Relaxed surfaces of Hf3C2P2 (P-3m1)

Miller indices refer to the conventional cell with roughly a = 3.4 Å, c = 10.9 Å. A slab's termination, or an adsorbate's site, needn't be the most stable one. Unless it was free, the lattice is the bulk crystal's, which may come from another functional.

A (0001) slab with H added as an adsorbate (8 C, 1 H, 12 Hf and 8 P atoms), relaxed in r2SCAN with the first 16 atoms held:
29
Lattice="3.3691 5.8354 0 -3.3691 5.8354 0 0 0 23.597" pbc="T T F"
P -1.676 4.131 5.868
P 1.693 4.131 5.868
P 0.008 5.709 6.014
P 0.008 11.544 6.014
Hf -1.676 6.756 8.001
Hf 1.693 6.756 8.001
Hf 0.008 3.916 8.068
Hf 0.008 9.751 8.068
C 0.008 1.951 9.141
C 0.008 7.787 9.141
C -1.676 4.904 9.213
C 1.693 4.904 9.213
Hf 0.008 0.018 10.55
Hf -1.676 2.936 10.55
Hf 1.693 2.936 10.55
Hf 0.008 5.853 10.55
C -0.003 3.903 11.922
C -1.676 6.822 11.913
C 1.693 6.818 11.871
C 0.019 9.739 11.922
Hf -0.005 1.945 13.071
Hf -1.676 4.96 13.082
Hf 0.021 7.781 13.071
Hf 1.693 4.926 13.167
P -1.676 8.75 14.8
P -3.287 5.88 14.969
P -0.066 5.88 14.969
P 1.693 7.124 15.241
H -1.676 8.604 16.198

A (0001) slab with H added as an adsorbate (8 C, 1 H, 12 Hf and 8 P atoms), relaxed in r2SCAN with the first 16 atoms held:
29
Lattice="3.3691 5.8354 0 -3.3691 5.8354 0 0 0 23.597" pbc="T T F"
P -1.676 4.131 5.868
P 1.693 4.131 5.868
P 0.008 5.709 6.014
P 0.008 11.544 6.014
Hf -1.676 6.756 8.001
Hf 1.693 6.756 8.001
Hf 0.008 3.916 8.068
Hf 0.008 9.751 8.068
C 0.008 1.951 9.141
C 0.008 7.787 9.141
C -1.676 4.904 9.213
C 1.693 4.904 9.213
Hf 0.008 0.018 10.55
Hf -1.676 2.936 10.55
Hf 1.693 2.936 10.55
Hf 0.008 5.853 10.55
C 0.022 3.894 11.908
C -1.676 6.843 11.871
C 1.693 6.818 11.89
C -0.006 9.729 11.908
Hf -0.022 1.944 13.11
Hf -1.676 4.899 13.058
Hf 1.693 4.955 13.074
Hf 0.038 7.779 13.111
H -1.676 3.087 13.847
P -0.057 5.606 15.101
P 0.074 11.442 15.101
P -1.677 7.37 15.199
P 1.692 6.908 15.33

A (0001) slab (8 C, 12 Hf and 8 P atoms), relaxed in r2SCAN with the first 16 atoms held:
28
Lattice="3.3691 5.8354 0 -3.3691 5.8354 0 0 0 23.597" pbc="T T F"
P -1.676 4.131 5.868
P 1.693 4.131 5.868
P 0.008 5.709 6.014
P 0.008 11.544 6.014
Hf -1.676 6.756 8.001
Hf 1.693 6.756 8.001
Hf 0.008 3.916 8.068
Hf 0.008 9.751 8.068
C 0.008 1.951 9.141
C 0.008 7.787 9.141
C -1.676 4.904 9.213
C 1.693 4.904 9.213
Hf 0.008 0.018 10.55
Hf -1.676 2.936 10.55
Hf 1.693 2.936 10.55
Hf 0.008 5.853 10.55
C -0.005 3.901 11.905
C -1.676 6.818 11.9
C 1.693 6.805 11.873
C 0.021 9.736 11.905
Hf 0.026 1.966 13.089
Hf -1.676 4.959 13.076
Hf -0.009 7.801 13.089
Hf 1.693 4.888 13.154
P -1.676 8.645 14.898
P -3.289 5.82 14.985
P -0.064 5.82 14.985
P 1.693 7.038 15.187

A (0001) slab with OH added as an adsorbate (8 C, 1 H, 12 Hf, 1 O and 8 P atoms), relaxed in r2SCAN with the first 16 atoms held:
30
Lattice="3.3691 5.8354 0 -3.3691 5.8354 0 0 0 23.597" pbc="T T F"
P -1.676 4.131 5.868
P 1.693 4.131 5.868
P 0.008 5.709 6.014
P 0.008 11.544 6.014
Hf -1.676 6.756 8.001
Hf 1.693 6.756 8.001
Hf 0.008 3.916 8.068
Hf 0.008 9.751 8.068
C 0.008 1.951 9.141
C 0.008 7.787 9.141
C -1.676 4.904 9.213
C 1.693 4.904 9.213
Hf 0.008 0.018 10.55
Hf -1.676 2.936 10.55
Hf 1.693 2.936 10.55
Hf 0.008 5.853 10.55
C 0.027 3.918 11.93
C -1.676 6.813 11.876
C 1.693 6.817 11.923
C -0.01 9.753 11.93
Hf 0.031 1.952 13.07
Hf -1.676 4.867 13.098
Hf 1.693 4.984 13.128
Hf -0.014 7.788 13.07
P 1.693 8.734 14.81
P -3.325 5.91 14.993
P -0.026 5.908 14.993
P -1.674 7.382 15.233
H 1.693 8.64 16.211
O -1.673 8.184 16.479

A (0001) slab with OH added as an adsorbate (8 C, 1 H, 12 Hf, 1 O and 8 P atoms), relaxed in r2SCAN with the first 16 atoms held:
30
Lattice="3.3691 5.8354 0 -3.3691 5.8354 0 0 0 23.597" pbc="T T F"
P -1.676 4.131 5.868
P 1.693 4.131 5.868
P 0.008 5.709 6.014
P 0.008 11.544 6.014
Hf -1.676 6.756 8.001
Hf 1.693 6.756 8.001
Hf 0.008 3.916 8.068
Hf 0.008 9.751 8.068
C 0.008 1.951 9.141
C 0.008 7.787 9.141
C -1.676 4.904 9.213
C 1.693 4.904 9.213
Hf 0.008 0.018 10.55
Hf -1.676 2.936 10.55
Hf 1.693 2.936 10.55
Hf 0.008 5.853 10.55
C 1.687 6.826 11.85
C 0.019 3.866 11.932
C -1.693 6.845 11.899
C 0.005 9.735 11.87
Hf 0.01 1.908 13.135
Hf -1.666 4.92 13.055
Hf 1.701 4.909 13.136
Hf 0.002 7.831 13.076
O 1.64 2.972 14.164
P 0.031 5.752 15.02
H 1.698 2.97 15.131
P 1.575 7.249 15.092
P 0.359 10.27 15.194
P -2.09 6.336 15.368

A (0001) slab with OH added as an adsorbate (8 C, 1 H, 12 Hf, 1 O and 8 P atoms), relaxed in r2SCAN with the first 16 atoms held:
30
Lattice="3.3691 5.8354 0 -3.3691 5.8354 0 0 0 23.597" pbc="T T F"
P -1.676 4.131 5.868
P 1.693 4.131 5.868
P 0.008 5.709 6.014
P 0.008 11.544 6.014
Hf -1.676 6.756 8.001
Hf 1.693 6.756 8.001
Hf 0.008 3.916 8.068
Hf 0.008 9.751 8.068
C 0.008 1.951 9.141
C 0.008 7.787 9.141
C -1.676 4.904 9.213
C 1.693 4.904 9.213
Hf 0.008 0.018 10.55
Hf -1.676 2.936 10.55
Hf 1.693 2.936 10.55
Hf 0.008 5.853 10.55
C 0.013 3.901 11.89
C -1.676 6.836 11.894
C 1.693 6.827 11.923
C 0.003 9.736 11.89
Hf 0.025 1.973 13.12
Hf -1.676 4.883 13.107
Hf 1.693 4.863 13.12
Hf -0.008 7.809 13.12
O 1.693 2.935 14.244
P 0.066 5.884 14.919
P 3.319 5.884 14.918
P 1.693 8.701 14.939
H 1.693 2.934 15.207
P -1.676 4.884 15.828

A (0001) slab (8 C, 12 Hf and 8 P atoms), relaxed in r2SCAN with the first 16 atoms held:
28
Lattice="3.3691 5.8354 0 -3.3691 5.8354 0 0 0 23.597" pbc="T T F"
P -1.676 4.131 5.868
P 1.693 4.131 5.868
P 0.008 5.709 6.014
P 0.008 11.544 6.014
Hf -1.676 6.756 8.001
Hf 1.693 6.756 8.001
Hf 0.008 3.916 8.068
Hf 0.008 9.751 8.068
C 0.008 1.951 9.141
C 0.008 7.787 9.141
C -1.676 4.904 9.213
C 1.693 4.904 9.213
Hf 0.008 0.018 10.55
Hf -1.676 2.936 10.55
Hf 1.693 2.936 10.55
Hf 0.008 5.853 10.55
C -1.7 6.792 11.88
C 1.7 6.809 11.899
C 0.007 9.777 11.924
C 0.032 3.913 11.982
Hf -0.016 7.815 12.991
Hf -0.002 1.958 13.104
Hf -1.718 4.878 13.127
Hf 1.711 4.983 13.122
P -3.221 5.823 15.004
P 1.501 8.457 14.983
P 0.383 6.486 15.185
P -1.692 7.396 15.246

A (0001) slab with H added as an adsorbate (8 C, 1 H, 12 Hf and 8 P atoms), relaxed in r2SCAN with the first 16 atoms held:
29
Lattice="3.3691 5.8354 0 -3.3691 5.8354 0 0 0 23.597" pbc="T T F"
P -1.676 4.131 5.868
P 1.693 4.131 5.868
P 0.008 5.709 6.014
P 0.008 11.544 6.014
Hf -1.676 6.756 8.001
Hf 1.693 6.756 8.001
Hf 0.008 3.916 8.068
Hf 0.008 9.751 8.068
C 0.008 1.951 9.141
C 0.008 7.787 9.141
C -1.676 4.904 9.213
C 1.693 4.904 9.213
Hf 0.008 0.018 10.55
Hf -1.676 2.936 10.55
Hf 1.693 2.936 10.55
Hf 0.008 5.853 10.55
C 0.023 3.874 11.938
C -1.705 6.815 11.889
C 1.708 6.839 11.873
C 0.028 9.746 11.878
Hf -1.648 4.93 13.083
Hf 1.699 4.915 13.1
Hf -0.045 7.819 13.058
Hf 0.027 1.938 13.17
H 1.719 3.066 13.859
P 0.184 5.977 15.081
P 1.483 7.816 15.116
P 0.161 10.938 15.077
P -1.865 6.768 15.321

A (0001) slab with H added as an adsorbate (8 C, 1 H, 12 Hf and 8 P atoms), relaxed in r2SCAN with the first 16 atoms held:
29
Lattice="3.3691 5.8354 0 -3.3691 5.8354 0 0 0 23.597" pbc="T T F"
P -1.676 4.131 5.868
P 1.693 4.131 5.868
P 0.008 5.709 6.014
P 0.008 11.544 6.014
Hf -1.676 6.756 8.001
Hf 1.693 6.756 8.001
Hf 0.008 3.916 8.068
Hf 0.008 9.751 8.068
C 0.008 1.951 9.141
C 0.008 7.787 9.141
C -1.676 4.904 9.213
C 1.693 4.904 9.213
Hf 0.008 0.018 10.55
Hf -1.676 2.936 10.55
Hf 1.693 2.936 10.55
Hf 0.008 5.853 10.55
C -1.696 6.82 11.903
C 1.69 6.803 11.877
C 0.009 9.753 11.935
C 0.026 3.923 11.951
Hf -0.081 1.991 13.095
Hf -1.713 4.86 13.078
Hf 1.716 4.962 13.054
Hf 0.019 7.773 13.069
P -1.719 7.435 14.995
P 1.565 8.768 14.977
P -3.216 5.815 15.065
P 1.436 6.618 15.266
H -1.661 7.839 16.346

A (0001) slab (8 C, 12 Hf and 8 P atoms), relaxed in r2SCAN with the first 16 atoms held:
28
Lattice="3.3691 5.8354 0 -3.3691 5.8354 0 0 0 23.597" pbc="T T F"
P -1.676 4.131 5.868
P 1.693 4.131 5.868
P 0.008 5.709 6.014
P 0.008 11.544 6.014
Hf -1.676 6.756 8.001
Hf 1.693 6.756 8.001
Hf 0.008 3.916 8.068
Hf 0.008 9.751 8.068
C 0.008 1.951 9.141
C 0.008 7.787 9.141
C -1.676 4.904 9.213
C 1.693 4.904 9.213
Hf 0.008 0.018 10.55
Hf -1.676 2.936 10.55
Hf 1.693 2.936 10.55
Hf 0.008 5.853 10.55
C -1.688 6.824 11.845
C 1.692 6.81 11.889
C 0.001 9.751 11.933
C 0.03 3.927 11.961
Hf -0.039 1.982 13.106
Hf -1.72 4.889 13.103
Hf 1.73 4.959 13.066
Hf -0.005 7.767 13.077
P 1.585 8.785 14.935
P -3.227 5.891 15.003
P -1.675 7.4 15.1
P 1.453 6.66 15.292
